Relaxed structures from a DFT study of these cases:
- MoO2Cl2 adsorbed on a full inhibitor layer of pyrrole (bound by pyrrole + OH* → C4H4N* + H2O; 2.7 per nm²) on amorphous Al2O3 with 7.2 OH per nm²
- the reaction O-H* + MoO2Cl2 → O-MoO2Cl* + HCl at a full inhibitor layer of pyrrole (bound by pyrrole + OH* → C4H4N* + H2O; 2.7 per nm²) on amorphous Al2O3 with 7.2 OH per nm²
- the reaction [C4H4N]* + MoO2Cl2 → Cl* + [C4H4N]MoO2Cl at a full inhibitor layer of pyrrole (bound by pyrrole + OH* → C4H4N* + H2O; 2.7 per nm²) on amorphous Al2O3 with 7.2 OH per nm²
- MoO2Cl2 adsorbed on a full inhibitor layer of pyrrole (bound by pyrrole + OH* → C4H4N* + H2O; 2.7 per nm²), less one molecule per cell, on amorphous Al2O3 with 7.2 OH per nm²
- the reaction [C4H4N]* + MoO2Cl2 → Cl* + [C4H4N]MoO2Cl at a full inhibitor layer of pyrrole (bound by pyrrole + OH* → C4H4N* + H2O; 2.7 per nm²), less one molecule per cell, on amorphous Al2O3 with 7.2 OH per nm²
- the reaction O-H* + MoO2Cl2 → O-MoO2Cl* + HCl at a full inhibitor layer of pyrrole (bound by pyrrole + OH* → C4H4N* + H2O; 2.7 per nm²), less one molecule per cell, on amorphous Al2O3 with 7.2 OH per nm²

They can include metastable forms and reference structures, such as a clean host or a free molecule. Learned potentials proposed many of the starting structures, and made any amorphous part.

A slab (Al36C12H23N3O58), relaxed in r2SCAN+rVV10 with the first 52 atoms held:
132
Lattice="10.3634 0 0 -0.0736 10.699 0 0 0 27.5" pbc="T T F"
H 0.559 4.656 6
H 9.607 0.713 6.199
H 5.632 10.403 6.731
O 0.467 5.129 6.829
O 9.748 10.666 6.761
H 9.216 6.821 7.071
O 5.081 10.394 7.52
H 5.85 3.325 7.611
H 1.074 0.032 7.696
O 8.667 6.339 7.703
O 9.895 2.857 7.856
O 7.309 9.059 7.923
O 7.394 1.112 8.008
O 5.21 2.731 8.013
O 2.407 3.369 8.13
Al 9.449 4.684 8.081
Al 1.776 5.05 8.104
O 2.843 6.349 8.106
Al 8.641 10.293 8.097
O 1.708 0.529 8.281
Al 1.059 2.227 8.485
Al 5.694 1.061 8.626
O 7.882 4.029 8.639
O 9.609 8.793 8.656
Al 8.473 2.212 8.85
Al 5.698 9.097 8.78
Al 8.071 7.672 8.858
O 3.776 9.044 9.201
Al 3.864 3.176 9.336
O 0.419 4.942 9.326
O 9.387 0.712 9.424
Al 3.141 7.388 9.432
O 4.031 1.361 9.509
O 6.329 7.542 9.528
Al 2.936 10.63 9.5
O 5.972 10.427 9.972
Al 6.879 4.149 10.114
O 0.801 2.328 10.245
O 5.134 4.168 10.174
Al 10.305 8.272 10.16
O 1.593 7.613 10.329
O 9.011 7.104 10.36
O 7.605 2.534 10.503
O 2.728 4.054 10.619
Al 0.226 0.58 10.739
O 4.096 6.629 10.674
Al 0.954 4.024 10.781
O 1.936 10.629 10.955
O 7.274 5.504 11.122
Al 5.875 6.843 11.183
O 9.971 9.604 11.252
Al 4.009 4.947 11.604
Al 5.89 10.104 11.638
Al 8.887 5.936 11.697
O 10.052 4.548 11.943
Al 8.004 1.81 12.086
Al 1.99 7.27 12.087
O 9.735 1.314 12.23
O 6.386 8.449 12.211
O 4.389 10.528 12.486
O 6.886 0.534 12.586
O 2.482 5.653 12.568
O 5.238 5.969 12.617
O 0.272 7.437 12.664
Al 2.553 10.39 12.687
O 4.501 3.567 12.768
Al 10.092 9.132 12.898
O 2.735 8.536 13.071
O 7.596 3.11 13.159
O 2.313 1.413 13.328
O 8.616 5.943 13.498
O 0.878 10.223 13.545
Al 0.41 1.208 13.725
Al 3.489 2.582 13.829
Al 5.997 3.335 13.779
Al 9.702 4.376 13.793
Al 7.083 8.521 13.904
Al 5.361 0.239 14.015
O 8.833 8.631 13.986
O 0.315 2.921 14.329
Al 2.273 5.359 14.317
Al 5.135 6.151 14.32
O 5.065 1.905 14.491
O 0.557 5.522 14.501
Al 9.97 7.051 14.461
H 1.288 3.264 14.653
O 2.602 3.729 14.778
O 6.493 7.15 14.806
O 6.631 10.022 14.82
O 6.038 4.717 14.909
O 3.499 6.574 14.864
Al 2.857 8.324 14.943
O 3.909 9.961 14.901
O 9.461 0.928 15.021
Al 7.637 5.614 15.063
O 1.016 8.021 15.205
O 8.648 4.127 15.28
Al 8.087 0.047 15.696
Al 9.215 2.566 15.861
O 8.88 6.656 15.899
H 3.963 10.144 15.857
H 0.83 8.197 16.144
O 7.623 1.675 16.357
H 8.706 7.193 16.691
N 3.084 8.473 16.853
H 6.994 1.921 17.037
N 8.495 9.587 17.036
H 0.233 9.976 17.048
H -0.003 5.015 17.08
H 2.574 10.548 17.19
N 10.295 2.888 17.315
H 3.665 6.483 17.362
C 9.79 9.397 17.471
C 0.395 4.161 17.604
H 6.624 8.709 17.621
C 2.965 9.627 17.611
C 3.502 7.489 17.715
C 7.694 8.742 17.775
H 0.396 0.967 18.148
C 0.622 2.02 18.138
C 9.821 8.438 18.458
C 1.355 4.094 18.586
C 8.477 8.018 18.653
C 1.5 2.725 18.928
C 3.307 9.368 18.924
H 1.878 4.935 19.015
C 3.652 8 18.989
H 0.339 8.091 18.978
H 8.124 7.281 19.358
H 2.151 2.307 19.68
H 3.293 10.078 19.736
H 3.973 7.449 19.859

A slab (Al36C8ClH19N2O58), relaxed in r2SCAN+rVV10 with the first 52 atoms held:
124
Lattice="10.3634 0 0 -0.0736 10.699 0 0 0 27.5" pbc="T T F"
H 0.559 4.656 6
H 9.607 0.713 6.199
H 5.632 10.403 6.731
O 0.467 5.129 6.829
O 9.748 10.666 6.761
H 9.216 6.821 7.071
O 5.081 10.394 7.52
H 5.85 3.325 7.611
H 1.074 0.032 7.696
O 8.667 6.339 7.703
O 9.895 2.857 7.856
O 7.309 9.059 7.923
O 7.394 1.112 8.008
O 5.21 2.731 8.013
O 2.407 3.369 8.13
Al 9.449 4.684 8.081
Al 1.776 5.05 8.104
O 2.843 6.349 8.106
Al 8.641 10.293 8.097
O 1.708 0.529 8.281
Al 1.059 2.227 8.485
Al 5.694 1.061 8.626
O 7.882 4.029 8.639
O 9.609 8.793 8.656
Al 8.473 2.212 8.85
Al 5.698 9.097 8.78
Al 8.071 7.672 8.858
O 3.776 9.044 9.201
Al 3.864 3.176 9.336
O 0.419 4.942 9.326
O 9.387 0.712 9.424
Al 3.141 7.388 9.432
O 4.031 1.361 9.509
O 6.329 7.542 9.528
Al 2.936 10.63 9.5
O 5.972 10.427 9.972
Al 6.879 4.149 10.114
O 0.801 2.328 10.245
O 5.134 4.168 10.174
Al 10.305 8.272 10.16
O 1.593 7.613 10.329
O 9.011 7.104 10.36
O 7.605 2.534 10.503
O 2.728 4.054 10.619
Al 0.226 0.58 10.739
O 4.096 6.629 10.674
Al 0.954 4.024 10.781
O 1.936 10.629 10.955
O 7.274 5.504 11.122
Al 5.875 6.843 11.183
O 9.971 9.604 11.252
Al 4.009 4.947 11.604
Al 5.886 10.104 11.637
Al 8.888 5.935 11.701
O 10.062 4.552 11.953
Al 8 1.812 12.088
Al 1.989 7.273 12.09
O 9.734 1.326 12.214
O 6.382 8.448 12.207
O 4.382 10.527 12.483
O 6.88 0.534 12.587
O 2.483 5.654 12.569
O 5.238 5.97 12.619
O 0.276 7.441 12.677
Al 2.548 10.391 12.687
O 4.498 3.574 12.773
Al 10.089 9.133 12.9
O 2.734 8.537 13.077
O 7.586 3.106 13.165
O 2.301 1.425 13.314
O 8.625 5.944 13.504
O 0.876 10.229 13.539
Al 0.4 1.211 13.707
Al 3.481 2.585 13.824
Al 5.992 3.333 13.789
Al 9.72 4.395 13.807
Al 7.079 8.518 13.898
Al 5.351 0.24 14.011
O 8.828 8.634 13.988
Al 2.282 5.362 14.316
Al 5.138 6.151 14.322
O 0.31 2.919 14.354
O 5.049 1.904 14.489
O 0.57 5.536 14.524
Al 9.974 7.064 14.483
H 1.285 3.26 14.675
O 2.6 3.731 14.786
O 6.497 7.148 14.805
O 6.608 10.008 14.813
O 9.405 0.925 14.937
O 6.041 4.717 14.916
O 3.503 6.577 14.87
O 3.89 9.974 14.9
Al 2.853 8.33 14.95
Al 7.643 5.617 15.069
O 1.006 8.055 15.226
O 8.662 4.133 15.287
Al 8.062 0.055 15.671
Al 9.197 2.544 15.809
O 8.88 6.665 15.911
H 3.953 10.154 15.856
H 0.814 8.267 16.157
O 7.575 1.697 16.287
H 8.678 7.228 16.68
N 3.093 8.482 16.856
H 7.029 1.91 17.045
N 8.462 9.647 17.05
H 0.151 10.22 17.244
H 2.478 10.528 17.162
H 3.754 6.527 17.391
H 6.623 8.633 17.498
Cl 0.046 2.569 17.556
C 9.737 9.546 17.569
C 2.898 9.633 17.604
C 3.531 7.524 17.735
C 7.675 8.736 17.723
C 9.769 8.573 18.543
C 8.449 8.057 18.645
C 3.206 9.395 18.929
C 3.613 8.046 19.012
H 0.271 8.286 19.119
H 8.101 7.29 19.319
H 3.127 10.106 19.736
H 3.928 7.514 19.896

A molecule (C4ClH4MoNO2), relaxed in r2SCAN+rVV10:
13
C4ClH4MoNO2
C 1.24 0.234 -1.572
C 0.985 1.491 -0.935
C 0.078 1.272 0.057
N -0.241 -0.086 0.074
C 0.48 -0.707 -0.946
H 1.904 0.057 -2.403
H 1.418 2.443 -1.195
H -0.386 1.95 0.756
H 0.369 -1.764 -1.126
Mo -1.315 -0.998 1.439
O -2.017 -2.349 0.722
O -2.51 0.071 1.951
Cl -0.006 -1.614 3.177

A slab (Al36C8Cl2H20MoN2O61), relaxed in r2SCAN+rVV10 with the first 52 atoms held:
130
Lattice="10.3634 0 0 -0.0736 10.699 0 0 0 30" pbc="T T F"
H 0.559 4.656 6
H 9.607 0.713 6.199
H 5.632 10.403 6.731
O 0.467 5.129 6.829
O 9.748 10.666 6.761
H 9.216 6.821 7.071
O 5.081 10.394 7.52
H 5.85 3.325 7.611
H 1.074 0.032 7.696
O 8.667 6.339 7.703
O 9.895 2.857 7.856
O 7.309 9.059 7.923
O 7.394 1.112 8.008
O 5.21 2.731 8.013
O 2.407 3.369 8.13
Al 9.449 4.684 8.081
Al 1.776 5.05 8.104
O 2.843 6.349 8.106
Al 8.641 10.293 8.097
O 1.708 0.529 8.281
Al 1.059 2.227 8.485
Al 5.694 1.061 8.626
O 7.882 4.029 8.639
O 9.609 8.793 8.656
Al 8.473 2.212 8.85
Al 5.698 9.097 8.78
Al 8.071 7.672 8.858
O 3.776 9.044 9.201
Al 3.864 3.176 9.336
O 0.419 4.942 9.326
O 9.387 0.712 9.424
Al 3.141 7.388 9.432
O 4.031 1.361 9.509
O 6.329 7.542 9.528
Al 2.936 10.63 9.5
O 5.972 10.427 9.972
Al 6.879 4.149 10.114
O 0.801 2.328 10.245
O 5.134 4.168 10.174
Al 10.305 8.272 10.16
O 1.593 7.613 10.329
O 9.011 7.104 10.36
O 7.605 2.534 10.503
O 2.728 4.054 10.619
Al 0.226 0.58 10.739
O 4.096 6.629 10.674
Al 0.954 4.024 10.781
O 1.936 10.629 10.955
O 7.274 5.504 11.122
Al 5.875 6.843 11.183
O 9.971 9.604 11.252
Al 4.009 4.947 11.604
Al 5.879 10.113 11.641
Al 8.888 5.935 11.721
O 10.058 4.555 11.948
Al 8.018 1.813 12.089
Al 2.003 7.276 12.075
O 9.731 1.296 12.213
O 6.372 8.454 12.208
O 4.388 10.547 12.521
O 6.866 0.56 12.583
O 2.487 5.652 12.567
O 5.236 5.973 12.614
O 0.293 7.435 12.654
Al 2.553 10.398 12.67
O 4.508 3.583 12.795
Al 10.114 9.137 12.898
O 2.764 8.536 13.06
O 7.649 3.102 13.205
O 2.322 1.431 13.333
O 8.622 5.937 13.532
O 0.909 10.238 13.51
Al 0.397 1.223 13.721
Al 3.535 2.543 13.808
Al 6.037 3.35 13.796
Al 9.648 4.363 13.831
Al 7.094 8.499 13.89
O 8.838 8.626 13.95
Al 5.424 0.232 14.028
O 0.179 2.892 14.333
Al 2.26 5.397 14.297
Al 5.176 6.149 14.316
Al 9.959 7.032 14.418
O 5.089 1.901 14.502
O 0.562 5.507 14.537
O 2.599 3.714 14.802
O 6.501 7.163 14.841
O 6.684 10.004 14.805
H 1.653 3.349 14.864
O 6.028 4.711 14.911
O 3.519 6.553 14.868
Al 2.88 8.317 14.918
O 9.518 0.809 15.016
O 4.021 9.865 14.958
O 1.021 8.045 15.135
O 8.649 4.165 15.407
Al 7.621 5.652 15.353
Al 9.255 2.516 15.733
Al 8.095 10.634 15.72
O 8.963 6.811 15.937
H 4.199 9.92 15.909
H 0.848 8.208 16.072
O 7.715 1.58 16.352
H 8.685 7.647 16.369
H 7.003 1.918 16.906
N 2.944 8.42 16.858
O 8.458 9.385 16.87
H 2.513 10.513 17.102
N -0.006 2.716 17.24
H 0.135 4.846 17.244
O 6.989 5.661 17.218
H 3.027 6.35 17.377
C 2.521 9.533 17.56
H 8.998 9.566 17.641
H 0.451 0.695 17.747
C 0.487 3.922 17.679
C 2.784 7.35 17.705
C 0.652 1.739 17.937
O 6.109 3.155 18.082
Mo 6.634 4.672 18.585
C 1.452 3.705 18.654
C 1.558 2.31 18.821
C 2.11 9.172 18.829
C 2.278 7.771 18.921
H 2.007 4.47 19.175
H 2.213 1.779 19.494
H 1.748 9.839 19.597
Cl 8.523 4.417 19.717
Cl 5.07 5.671 19.824
H 2.063 7.145 19.774

A slab (Al36C8Cl2H20MoN2O61), relaxed in r2SCAN+rVV10 with the first 52 atoms held:
130
Lattice="10.3634 0 0 -0.0736 10.699 0 0 0 30" pbc="T T F"
H 0.559 4.656 6
H 9.607 0.713 6.199
H 5.632 10.403 6.731
O 0.467 5.129 6.829
O 9.748 10.666 6.761
H 9.216 6.821 7.071
O 5.081 10.394 7.52
H 5.85 3.325 7.611
H 1.074 0.032 7.696
O 8.667 6.339 7.703
O 9.895 2.857 7.856
O 7.309 9.059 7.923
O 7.394 1.112 8.008
O 5.21 2.731 8.013
O 2.407 3.369 8.13
Al 9.449 4.684 8.081
Al 1.776 5.05 8.104
O 2.843 6.349 8.106
Al 8.641 10.293 8.097
O 1.708 0.529 8.281
Al 1.059 2.227 8.485
Al 5.694 1.061 8.626
O 7.882 4.029 8.639
O 9.609 8.793 8.656
Al 8.473 2.212 8.85
Al 5.698 9.097 8.78
Al 8.071 7.672 8.858
O 3.776 9.044 9.201
Al 3.864 3.176 9.336
O 0.419 4.942 9.326
O 9.387 0.712 9.424
Al 3.141 7.388 9.432
O 4.031 1.361 9.509
O 6.329 7.542 9.528
Al 2.936 10.63 9.5
O 5.972 10.427 9.972
Al 6.879 4.149 10.114
O 0.801 2.328 10.245
O 5.134 4.168 10.174
Al 10.305 8.272 10.16
O 1.593 7.613 10.329
O 9.011 7.104 10.36
O 7.605 2.534 10.503
O 2.728 4.054 10.619
Al 0.226 0.58 10.739
O 4.096 6.629 10.674
Al 0.954 4.024 10.781
O 1.936 10.629 10.955
O 7.274 5.504 11.122
Al 5.875 6.843 11.183
O 9.971 9.604 11.252
Al 4.009 4.947 11.604
Al 5.886 10.111 11.639
Al 8.886 5.935 11.724
O 10.061 4.557 11.95
Al 8.019 1.814 12.087
Al 1.998 7.277 12.077
O 9.732 1.3 12.209
O 6.378 8.45 12.206
O 4.389 10.545 12.503
O 6.868 0.562 12.579
O 2.483 5.651 12.566
O 5.236 5.973 12.614
O 0.291 7.444 12.669
Al 2.556 10.398 12.676
O 4.507 3.584 12.79
Al 10.108 9.145 12.903
O 2.764 8.534 13.06
O 7.648 3.105 13.199
O 2.319 1.439 13.32
O 8.628 5.944 13.535
O 0.909 10.241 13.514
Al 0.398 1.228 13.713
Al 3.532 2.547 13.802
Al 6.035 3.356 13.785
Al 9.651 4.368 13.835
Al 7.089 8.494 13.891
Al 5.405 0.237 14.017
O 8.835 8.65 13.974
O 0.185 2.894 14.339
Al 2.264 5.399 14.298
Al 5.178 6.149 14.316
Al 9.962 7.036 14.434
O 5.088 1.908 14.499
O 0.565 5.51 14.547
O 2.598 3.715 14.802
O 6.502 7.16 14.842
O 6.654 10 14.791
H 1.649 3.35 14.856
O 6.027 4.709 14.908
O 3.52 6.556 14.863
Al 2.876 8.323 14.92
O 3.948 9.939 14.927
O 9.494 0.812 14.988
O 1.026 8.051 15.161
O 8.648 4.154 15.403
Al 7.618 5.646 15.378
Al 9.25 2.504 15.727
Al 8.089 10.611 15.687
O 8.961 6.803 15.947
H 4.033 10.072 15.885
H 0.86 8.228 16.097
O 7.706 1.55 16.364
H 8.693 7.642 16.381
H 6.921 1.861 16.822
N 3.028 8.438 16.845
O 8.506 9.376 16.836
H 0.33 4.756 17.137
H 2.304 10.448 17.125
O 6.943 5.633 17.216
N 10.33 2.658 17.251
H 3.69 6.488 17.391
C 2.667 9.543 17.596
C 0.505 3.843 17.688
C 3.376 7.46 17.741
H 8.417 9.508 17.779
H 0.028 0.667 18.025
Cl 5.046 3.092 17.96
C 0.324 1.698 18.163
Mo 6.494 4.701 18.602
C 1.209 3.634 18.867
C 2.792 9.26 18.944
C 3.247 7.928 19.036
C 1.093 2.264 19.171
Cl 8.292 3.708 19.433
H 1.734 4.39 19.431
O 5.798 5.693 19.753
H 2.58 9.937 19.757
H 3.469 7.375 19.936
H 1.513 1.744 20.018

A slab (Al36C8Cl2H20MoN2O61), relaxed in r2SCAN+rVV10 with the first 52 atoms held:
130
Lattice="10.3634 0 0 -0.0736 10.699 0 0 0 30" pbc="T T F"
H 0.559 4.656 6
H 9.607 0.713 6.199
H 5.632 10.403 6.731
O 0.467 5.129 6.829
O 9.748 10.666 6.761
H 9.216 6.821 7.071
O 5.081 10.394 7.52
H 5.85 3.325 7.611
H 1.074 0.032 7.696
O 8.667 6.339 7.703
O 9.895 2.857 7.856
O 7.309 9.059 7.923
O 7.394 1.112 8.008
O 5.21 2.731 8.013
O 2.407 3.369 8.13
Al 9.449 4.684 8.081
Al 1.776 5.05 8.104
O 2.843 6.349 8.106
Al 8.641 10.293 8.097
O 1.708 0.529 8.281
Al 1.059 2.227 8.485
Al 5.694 1.061 8.626
O 7.882 4.029 8.639
O 9.609 8.793 8.656
Al 8.473 2.212 8.85
Al 5.698 9.097 8.78
Al 8.071 7.672 8.858
O 3.776 9.044 9.201
Al 3.864 3.176 9.336
O 0.419 4.942 9.326
O 9.387 0.712 9.424
Al 3.141 7.388 9.432
O 4.031 1.361 9.509
O 6.329 7.542 9.528
Al 2.936 10.63 9.5
O 5.972 10.427 9.972
Al 6.879 4.149 10.114
O 0.801 2.328 10.245
O 5.134 4.168 10.174
Al 10.305 8.272 10.16
O 1.593 7.613 10.329
O 9.011 7.104 10.36
O 7.605 2.534 10.503
O 2.728 4.054 10.619
Al 0.226 0.58 10.739
O 4.096 6.629 10.674
Al 0.954 4.024 10.781
O 1.936 10.629 10.955
O 7.274 5.504 11.122
Al 5.875 6.843 11.183
O 9.971 9.604 11.252
Al 4.009 4.947 11.604
Al 5.889 10.104 11.637
Al 8.883 5.933 11.72
O 10.067 4.555 11.958
Al 8.008 1.806 12.086
Al 2.003 7.281 12.076
O 9.728 1.299 12.214
O 6.376 8.439 12.202
O 4.385 10.542 12.477
O 6.873 0.546 12.578
O 2.48 5.653 12.565
O 5.235 5.977 12.614
O 0.302 7.46 12.682
Al 2.556 10.397 12.692
O 4.497 3.595 12.79
Al 10.098 9.154 12.901
O 2.767 8.529 13.062
O 7.629 3.074 13.217
O 2.286 1.454 13.296
O 8.64 5.96 13.523
O 0.902 10.236 13.533
Al 0.383 1.221 13.72
Al 3.508 2.553 13.78
Al 6.018 3.341 13.804
Al 9.677 4.387 13.836
Al 7.081 8.483 13.887
Al 5.364 0.237 14.011
O 8.826 8.654 13.969
Al 2.272 5.409 14.298
Al 5.174 6.14 14.317
O 0.165 2.88 14.381
Al 9.968 7.05 14.427
O 5.048 1.906 14.479
O 0.574 5.518 14.557
H 1.63 3.354 14.843
O 2.58 3.717 14.794
O 6.594 9.973 14.774
O 6.02 4.705 14.911
O 3.524 6.561 14.867
O 6.503 7.148 14.854
Al 2.872 8.331 14.92
O 3.829 10.035 14.869
O 9.45 0.798 14.994
O 1.041 8.043 15.2
O 8.649 4.181 15.358
Al 7.606 5.645 15.367
Al 9.13 2.501 15.658
Al 8.005 10.626 15.681
H 3.763 10.296 15.806
O 8.967 6.815 15.933
O 7.554 1.596 16.219
H 0.918 8.07 16.159
H 8.709 7.648 16.379
N 3.12 8.487 16.826
O 8.424 9.458 16.894
H 7.097 1.89 17.016
H 4.675 7.081 17.229
H 1.829 10.174 17.154
O 7.152 5.46 17.251
N 9.889 2.725 17.398
H 10.195 4.842 17.494
C 2.668 9.596 17.523
C 4.147 7.96 17.566
H 7.821 9.282 17.62
H 10.082 0.714 18.002
C 9.985 3.951 18.078
C 10.165 1.759 18.28
O 7.447 3.101 18.651
Mo 7.763 4.768 18.708
C 4.346 8.704 18.713
C 3.398 9.754 18.686
C 0.076 3.665 19.404
H 3.247 10.516 19.436
C 0.148 2.293 19.532
Cl 9.163 6.515 19.481
H 5.063 8.493 19.491
H 0.307 4.405 20.153
H 0.409 1.727 20.412
Cl 6.321 5.277 20.388

A slab (Al36C8H20N2O59), relaxed in r2SCAN+rVV10 with the first 52 atoms held:
125
Lattice="10.3634 0 0 -0.0736 10.699 0 0 0 27.5" pbc="T T F"
H 0.559 4.656 6
H 9.607 0.713 6.199
H 5.632 10.403 6.731
O 0.467 5.129 6.829
O 9.748 10.666 6.761
H 9.216 6.821 7.071
O 5.081 10.394 7.52
H 5.85 3.325 7.611
H 1.074 0.032 7.696
O 8.667 6.339 7.703
O 9.895 2.857 7.856
O 7.309 9.059 7.923
O 7.394 1.112 8.008
O 5.21 2.731 8.013
O 2.407 3.369 8.13
Al 9.449 4.684 8.081
Al 1.776 5.05 8.104
O 2.843 6.349 8.106
Al 8.641 10.293 8.097
O 1.708 0.529 8.281
Al 1.059 2.227 8.485
Al 5.694 1.061 8.626
O 7.882 4.029 8.639
O 9.609 8.793 8.656
Al 8.473 2.212 8.85
Al 5.698 9.097 8.78
Al 8.071 7.672 8.858
O 3.776 9.044 9.201
Al 3.864 3.176 9.336
O 0.419 4.942 9.326
O 9.387 0.712 9.424
Al 3.141 7.388 9.432
O 4.031 1.361 9.509
O 6.329 7.542 9.528
Al 2.936 10.63 9.5
O 5.972 10.427 9.972
Al 6.879 4.149 10.114
O 0.801 2.328 10.245
O 5.134 4.168 10.174
Al 10.305 8.272 10.16
O 1.593 7.613 10.329
O 9.011 7.104 10.36
O 7.605 2.534 10.503
O 2.728 4.054 10.619
Al 0.226 0.58 10.739
O 4.096 6.629 10.674
Al 0.954 4.024 10.781
O 1.936 10.629 10.955
O 7.274 5.504 11.122
Al 5.875 6.843 11.183
O 9.971 9.604 11.252
Al 4.009 4.947 11.604
Al 5.883 10.114 11.636
Al 8.89 5.926 11.704
O 10.072 4.561 11.957
Al 8.003 1.815 12.092
Al 1.994 7.279 12.083
O 9.723 1.307 12.202
O 6.374 8.449 12.193
O 4.384 10.545 12.48
O 6.87 0.55 12.581
O 2.479 5.654 12.574
O 5.239 5.972 12.616
O 0.292 7.454 12.69
Al 2.554 10.403 12.697
O 4.484 3.608 12.812
Al 10.095 9.154 12.904
O 2.754 8.53 13.069
O 7.593 3.11 13.179
O 2.294 1.452 13.295
O 8.635 5.941 13.511
O 0.894 10.242 13.531
Al 0.373 1.229 13.715
Al 3.5 2.554 13.801
Al 6.005 3.35 13.81
Al 9.718 4.363 13.834
Al 7.074 8.519 13.874
Al 5.362 0.244 14.016
O 8.824 8.636 13.972
Al 2.268 5.407 14.31
Al 5.153 6.156 14.318
O 0.198 2.886 14.354
O 5.055 1.915 14.493
Al 9.969 7.064 14.463
O 0.568 5.534 14.557
O 2.598 3.727 14.819
O 6.507 7.153 14.798
O 6.601 9.992 14.784
O 9.41 0.829 14.94
H 1.66 3.356 14.921
O 6.041 4.731 14.932
O 3.513 6.57 14.872
Al 2.858 8.343 14.93
O 3.829 10.042 14.867
Al 7.66 5.643 15.103
O 1.016 8.058 15.22
O 8.644 4.163 15.346
Al 9.212 2.509 15.735
Al 8.025 10.634 15.69
H 3.754 10.306 15.805
O 8.874 6.765 15.938
H 0.895 8.15 16.175
O 7.628 1.576 16.328
H 8.588 7.611 16.349
N 3.106 8.5 16.826
O 8.46 9.374 16.804
H 7.021 1.845 17.019
H 1.905 10.266 17.138
H 4.594 7.03 17.245
N 10.232 2.599 17.273
H 0.234 4.703 17.326
C 2.718 9.65 17.5
C 4.122 7.946 17.563
C 0.437 3.745 17.785
H 8.389 9.493 17.751
H 10.322 0.545 17.865
C 0.278 1.557 18.073
C 3.48 9.805 18.642
C 4.376 8.712 18.682
C 1.195 3.432 18.892
C 1.093 2.031 19.078
H 3.376 10.596 19.367
H 1.744 4.13 19.504
H 5.102 8.497 19.451
H 1.545 1.443 19.86

A slab (Al36C8Cl2H20MoN2O61), relaxed in r2SCAN+rVV10 with the first 52 atoms held:
130
Lattice="10.3634 0 0 -0.0736 10.699 0 0 0 30" pbc="T T F"
H 0.559 4.656 6
H 9.607 0.713 6.199
H 5.632 10.403 6.731
O 0.467 5.129 6.829
O 9.748 10.666 6.761
H 9.216 6.821 7.071
O 5.081 10.394 7.52
H 5.85 3.325 7.611
H 1.074 0.032 7.696
O 8.667 6.339 7.703
O 9.895 2.857 7.856
O 7.309 9.059 7.923
O 7.394 1.112 8.008
O 5.21 2.731 8.013
O 2.407 3.369 8.13
Al 9.449 4.684 8.081
Al 1.776 5.05 8.104
O 2.843 6.349 8.106
Al 8.641 10.293 8.097
O 1.708 0.529 8.281
Al 1.059 2.227 8.485
Al 5.694 1.061 8.626
O 7.882 4.029 8.639
O 9.609 8.793 8.656
Al 8.473 2.212 8.85
Al 5.698 9.097 8.78
Al 8.071 7.672 8.858
O 3.776 9.044 9.201
Al 3.864 3.176 9.336
O 0.419 4.942 9.326
O 9.387 0.712 9.424
Al 3.141 7.388 9.432
O 4.031 1.361 9.509
O 6.329 7.542 9.528
Al 2.936 10.63 9.5
O 5.972 10.427 9.972
Al 6.879 4.149 10.114
O 0.801 2.328 10.245
O 5.134 4.168 10.174
Al 10.305 8.272 10.16
O 1.593 7.613 10.329
O 9.011 7.104 10.36
O 7.605 2.534 10.503
O 2.728 4.054 10.619
Al 0.226 0.58 10.739
O 4.096 6.629 10.674
Al 0.954 4.024 10.781
O 1.936 10.629 10.955
O 7.274 5.504 11.122
Al 5.875 6.843 11.183
O 9.971 9.604 11.252
Al 4.009 4.947 11.604
Al 5.873 10.125 11.644
Al 8.891 5.928 11.71
O 10.065 4.553 11.953
Al 8.012 1.815 12.09
Al 2.002 7.275 12.078
O 9.73 1.303 12.211
O 6.37 8.457 12.193
O 4.375 10.534 12.534
O 6.868 0.562 12.569
O 2.49 5.651 12.567
O 5.236 5.977 12.619
O 0.286 7.428 12.648
Al 2.539 10.395 12.673
O 4.502 3.593 12.81
Al 10.111 9.134 12.898
O 2.744 8.536 13.076
O 7.626 3.11 13.192
O 2.318 1.425 13.333
O 8.622 5.927 13.522
O 0.895 10.24 13.516
Al 0.381 1.222 13.728
Al 3.526 2.538 13.808
Al 6.026 3.336 13.812
Al 9.689 4.345 13.833
Al 7.098 8.515 13.862
O 8.84 8.604 13.95
Al 5.368 0.207 14.061
Al 2.275 5.39 14.299
Al 5.168 6.161 14.323
O 0.191 2.88 14.352
Al 9.967 7.039 14.414
O 5.074 1.892 14.502
O 0.576 5.515 14.53
O 2.625 3.719 14.816
O 6.522 7.166 14.806
O 6.674 10.008 14.769
O 6.045 4.724 14.92
O 3.515 6.56 14.872
Al 2.855 8.316 14.948
O 9.468 0.806 14.998
H 1.699 3.349 14.959
O 4.024 9.83 15.005
O 0.982 8.064 15.143
Al 7.65 5.627 15.177
O 8.655 4.153 15.383
Al 8.039 10.681 15.708
Al 9.266 2.516 15.773
O 8.919 6.762 15.897
H 4.276 9.828 15.95
H 0.787 8.339 16.05
O 7.665 1.618 16.342
H 9.35 6.529 16.733
N 2.878 8.385 16.877
H 7.073 1.888 17.046
O 8.296 9.498 16.977
H 0.559 4.662 17.081
H 2.203 10.416 17.134
N 10.343 2.613 17.269
H 3.428 6.4 17.432
O 5.561 9.325 17.483
C 0.718 3.73 17.601
C 2.439 9.473 17.609
C 3.082 7.366 17.763
Cl 6.691 6.296 17.878
Mo 7.024 8.612 17.958
H 10.301 0.619 18.054
C 0.384 1.602 18.113
C 1.575 3.432 18.637
Cl 10.01 7.048 18.852
H 0.932 7.449 18.854
C 2.38 9.15 18.946
C 1.361 2.07 18.964
H 2.255 4.118 19.118
C 2.782 7.791 19.051
O 7.228 9.012 19.573
H 1.853 1.51 19.743
H 2.071 9.798 19.75
H 2.91 7.217 19.956
